Relaxed surfaces of La2InBi4 (P-4m2)

Miller indices refer to the conventional cell with roughly a = 4.6 Å, c = 10.9 Å. A slab's termination, or an adsorbate's site, needn't be the most stable one. Unless it was free, the lattice is the bulk crystal's, which may come from another functional.

A (001) slab with Bi4In2 beyond the crystal's formula (Bi12In4La4), relaxed in r2SCAN+rVV10:
20
Lattice="6.5076 0 0 0 6.5076 0 0 0 30.2214" pbc="T T F"
Bi 2.185 1.069 7.988
Bi 4.323 5.438 7.988
In 0 0 9.62
In 3.254 3.254 9.62
Bi 4.948 1.695 11.618
Bi 1.559 4.813 11.618
La 1.662 1.592 12.437
La 4.845 4.916 12.437
Bi 0 0 15.111
Bi 3.254 0 15.121
Bi 0 3.254 15.101
Bi 3.254 3.254 15.111
La 4.916 1.662 17.784
La 1.592 4.845 17.784
Bi 1.695 1.559 18.603
Bi 4.813 4.948 18.603
In 0 0 20.601
In 3.254 3.254 20.601
Bi 5.438 2.185 22.233
Bi 1.069 4.323 22.233

A (001) slab with Bi2In2 beyond the crystal's formula (Bi6In3La2), relaxed in r2SCAN+rVV10:
11
Lattice="4.6016 0 0 0 4.6016 0 0 0 31.525" pbc="T T F"
In 0 2.301 7.936
Bi 2.301 2.301 10.332
Bi 0 0 10.36
La 2.301 0 12.923
Bi 0 2.301 13.869
In 0 0 15.763
Bi 2.301 0 17.656
La 0 2.301 18.602
Bi 0 0 21.165
Bi 2.301 2.301 21.193
In 2.301 0 23.589

A (001) slab with Bi2 beyond the crystal's formula (Bi6InLa2), relaxed in r2SCAN+rVV10:
9
Lattice="4.6016 0 0 0 4.6016 0 0 0 26.4511" pbc="T T F"
Bi 2.301 2.301 7.64
Bi 0 0 8.018
La 2.301 0 10.478
Bi 0 2.301 11.318
In 0 0 13.226
Bi 2.301 0 15.133
La 0 2.301 15.973
Bi 0 0 18.433
Bi 2.301 2.301 18.811
